Relaxed structures from a DFT study of Ga on Zn's site next to Mg on Zn's site in InGaZnO4 (P2/m); Ga and Zn ordered in rows

They can include metastable forms, forms that only their symmetry keeps from distorting, and reference structures, such as a clean host or a free molecule. Many lattices were held, and may come from another functional. Learned potentials proposed many of the starting structures, and made any amorphous part.

A supercell with the defect (25 Ga, 24 In, 1 Mg, 96 O and 22 Zn atoms, charge +1), relaxed in r2SCAN:
168
Lattice="-6.6269 -7.6318 8.5523 -6.6422 7.5823 -8.6074 -3.3892 -9.5682 -8.6349" pbc="T T T"
O -9.963 -1.942 -15.047
Ga -8.367 -2.917 -14.663
O -13.332 -5.79 -12.842
O -6.733 -5.756 -12.818
O -8.383 -2.916 -12.774
O -10.004 -0.094 -12.77
O -9.995 -5.762 -12.707
O -11.63 -2.907 -12.683
O -8.306 2.806 -12.666
In -11.677 -4.84 -11.686
In -8.364 -4.833 -11.643
In -10.016 -1.975 -11.591
In -6.686 -1.951 -11.642
In -8.332 0.897 -11.639
O -11.704 -6.76 -10.696
O -6.714 -3.876 -10.658
O -8.365 -6.741 -10.555
O -8.356 -1.02 -10.636
O -10.019 -3.892 -10.535
Ga -13.366 -9.604 -8.658
Zn -11.682 -6.734 -8.718
Zn -5.058 -6.703 -8.697
Zn -6.69 -3.866 -8.67
Zn -8.337 -1.014 -8.651
Ga -6.715 -9.572 -8.616
Ga -8.377 -6.733 -8.611
Ga -10.025 -3.883 -8.586
Ga -5.027 -0.996 -8.585
Ga -6.679 1.849 -8.583
Ga -8.308 4.696 -8.588
O -13.394 -7.725 -8.441
O -6.751 -7.694 -8.415
O -8.401 -4.851 -8.416
O -10.055 -1.996 -8.42
O -6.697 3.736 -8.393
O -9.983 -7.658 -8.317
O -11.638 -4.808 -8.308
O -4.98 -4.788 -8.293
O -6.629 -1.931 -8.289
O -8.286 0.93 -8.281
O -13.424 -9.644 -6.538
O -6.715 -9.608 -6.499
O -15.065 -6.791 -6.532
O -8.385 -6.75 -6.467
O -10.038 -3.895 -6.466
O -11.683 -1.04 -6.457
O -8.338 4.725 -6.466
O -9.963 -9.558 -6.385
O -11.623 -6.707 -6.362
O -4.949 -6.695 -6.376
O -3.396 -3.87 -6.437
O -13.267 -3.848 -6.352
O -5.045 -1.012 -6.437
O -6.694 1.85 -6.432
O -4.936 4.804 -6.409
O -6.616 -3.831 -6.343
O -8.27 -0.971 -6.342
O -9.921 1.892 -6.333
Ga -8.342 -10.52 -6.176
Ga -9.999 -7.67 -6.172
Ga -11.649 -4.819 -6.162
Zn -11.681 -10.535 -6.121
Zn -13.332 -7.693 -6.115
Zn -6.681 -7.664 -6.077
Ga -3.367 -7.65 -6.056
Zn -8.33 -4.813 -6.068
Ga -4.999 -4.797 -6.14
Zn -9.979 -1.96 -6.059
Ga -6.649 -1.941 -6.139
Ga -8.302 0.918 -6.142
Zn -5.038 -10.516 -6.026
Zn -3.345 -1.935 -6.049
Zn -4.989 0.921 -6.046
Zn -6.642 3.78 -6.043
O -8.338 -10.514 -4.238
O -9.999 -7.675 -4.233
O -11.645 -4.815 -4.219
O -5.006 -4.816 -4.201
O -13.284 -1.952 -4.201
O -6.654 -1.945 -4.199
O -8.304 0.912 -4.201
O -9.995 -13.369 -4.133
O -11.66 -10.511 -4.138
O -13.309 -7.68 -4.133
O -6.645 -7.65 -4.101
O -8.306 -4.794 -4.092
O -9.95 -1.947 -4.085
O -3.321 -1.922 -4.064
O -11.619 0.897 -4.076
O -4.961 0.934 -4.063
In -11.674 -12.434 -3.137
In -8.351 -12.424 -3.116
In -10.002 -9.575 -3.112
In -6.685 -9.561 -3.079
In -11.65 -6.725 -3.114
In -8.332 -6.713 -3.095
In -13.285 -3.868 -3.085
In -9.98 -3.861 -3.069
In -6.661 -3.85 -3.08
In -3.343 -3.84 -3.063
In -11.614 -1.019 -3.067
In -8.302 -0.995 -3.077
In -4.991 -0.984 -3.055
In -1.681 -0.97 -3.06
In -9.955 1.864 -3.094
In -6.639 1.872 -3.066
In -3.324 1.891 -3.057
In -5.022 -6.699 -3.045
O -11.702 -14.353 -2.125
O -6.712 -11.482 -2.084
O -8.36 -8.627 -2.086
O -10.007 -5.784 -2.083
O -5.017 -2.907 -2.058
O -6.664 -0.046 -2.052
O -8.352 -14.334 -1.994
O -10.006 -11.478 -1.992
O -11.65 -8.623 -1.979
O -13.296 -5.78 -1.973
O -3.371 -5.752 -2.045
O -11.649 -2.923 -2.039
O -8.306 -2.897 -1.95
O -9.955 -0.034 -1.958
O -5.034 -8.601 -1.928
O -6.674 -5.752 -1.945
O -1.676 -2.86 -1.914
O -3.309 -0.021 -1.916
Ga -8.363 -14.344 -0.056
Zn -6.696 -11.466 -0.1
Zn -8.336 -8.611 -0.105
Zn -9.974 -5.759 -0.103
Zn -3.349 -5.733 -0.062
Mg -11.627 -2.913 -0.051
Zn -4.995 -2.879 -0.08
Zn -6.647 -0.028 -0.071
Ga -10.01 -11.483 -0.048
Ga -5.032 -8.606 0.02
Ga -6.673 -5.753 -0.002
Ga -8.317 -2.905 -0.014
O -9.974 -15.344 0.146
O -8.403 -12.469 0.158
O -10.039 -9.603 0.164
O -11.685 -6.744 0.174
O -5.056 -6.719 0.201
O -6.699 -3.868 0.2
O -8.371 -1.014 0.193
O -11.649 -0.936 0.156
O -1.621 -0.939 0.19
O -6.639 -9.536 0.303
O -8.277 -6.682 0.302
O -9.924 -3.822 0.279
O -3.281 -3.788 0.318
O -4.924 -0.942 0.307
O -8.338 -2.902 2.141
O -6.686 -5.762 2.153
O -8.264 -8.574 2.263
O -9.908 -5.714 2.254
O -4.919 -2.834 2.261
Ga -6.651 -9.545 2.45
Ga -8.293 -6.688 2.442
Ga -9.941 -3.828 2.432
Zn -8.328 -12.426 2.512
Zn -4.987 -6.685 2.546
Zn -6.629 -3.822 2.519
Ga -3.305 -3.801 2.46
O -8.283 -6.696 4.396
In -6.633 -5.714 5.51
O -6.664 -7.641 6.592
Ga -6.62 -7.621 8.5
